Relaxed crystal structures

Li3Zn(CO3)(PO4) (P21), relaxed in r2SCAN:
{"group": "P2_1", "cell": {"a": 4.982, "b": 6.387, "c": 8.304, "beta": 91.2}, "sites": [["Li", "2a", 0.0375, 0, 0.003], ["Li", "2a", 0.4155, 0.7063, 0.8178], ["Li", "2a", 0.4477, 0.8808, 0.4706], ["Zn", "2a", 0.0432, 0.2259, 0.7168], ["C", "2a", 0.4685, 0.7174, 0.1248], ["P", "2a", 0.0398, 0.2276, 0.3361], ["O", "2a", 0.0473, 0.9171, 0.767], ["O", "2a", 0.0758, 0.5408, 0.7617], ["O", "2a", 0.1045, 0.7439, 0.5017], ["O", "2a", 0.2159, 0.7331, 0.087], ["O", "2a", 0.3434, 0.2071, 0.3658], ["O", "2a", 0.3621, 0.1925, 0.9871], ["O", "2a", 0.4556, 0.2287, 0.7266]]}

ScMoO4 (Pbcn), relaxed in r2SCAN:
{"group": "Pbcn", "cell": {"a": 4.725, "b": 5.734, "c": 10.173}, "sites": [["Sc", "4a", 0, 0, 0], ["Mo", "4c", 0, 0.3377, 0.25], ["O", "8d", 0.2024, 0.2823, 0.0906], ["O", "8d", 0.2393, 0.0539, 0.3237]]}

ScMoO4 (C2/m), relaxed in r2SCAN:
{"group": "C2/m", "cell": {"a": 9.577, "b": 6.012, "c": 4.785, "beta": 92.96}, "sites": [["Mo", "4g", 0, 0.2775, 0], ["Sc", "4i", 0.2272, 0, 0.5181], ["O", "8j", 0.1452, 0.2606, 0.2809], ["O", "4i", 0.3947, 0, 0.2119], ["O", "4i", 0.0848, 0, 0.8138]]}

ScMoO4 (C2/m), relaxed in r2SCAN0:
{"group": "C2/m", "cell": {"a": 9.513, "b": 5.968, "c": 4.76, "beta": 93.1}, "sites": [["Mo", "4g", 0, 0.2786, 0], ["Sc", "4i", 0.2266, 0, 0.5185], ["O", "8j", 0.1441, 0.2611, 0.281], ["O", "4i", 0.3945, 0, 0.2096], ["O", "4i", 0.0846, 0, 0.8151]]}

ScMoO4 (Pbcn), relaxed in r2SCAN0:
{"group": "Pbcn", "cell": {"a": 4.73, "b": 5.715, "c": 10.053}, "sites": [["Sc", "4a", 0, 0, 0], ["Mo", "4c", 0, 0.3442, 0.25], ["O", "8d", 0.2014, 0.2825, 0.0934], ["O", "8d", 0.2404, 0.0577, 0.3265]]}

Ag3AuO2 (R-3m), relaxed in r2SCAN:
{"group": "R-3m", "cell": {"a": 7.051, "c": 7.427}, "sites": [["Ag", "9d", 0.5, 0, 0.5], ["Au", "3b", 0, 0, 0.5], ["O", "6c", 0, 0, 0.23]]}

Mg2CdZnO4 (Pmn21), relaxed in r2SCAN:
{"group": "Pmn2_1", "cell": {"a": 6.682, "b": 5.769, "c": 5.306}, "sites": [["Mg", "4b", 0.2489, 0.3341, 0], ["Zn", "2a", 0, 0.8238, 0.0004], ["Cd", "2a", 0, 0.1633, 0.4967], ["O", "4b", 0.2672, 0.3479, 0.3696], ["O", "2a", 0, 0.802, 0.3746], ["O", "2a", 0, 0.1608, 0.9182]]}
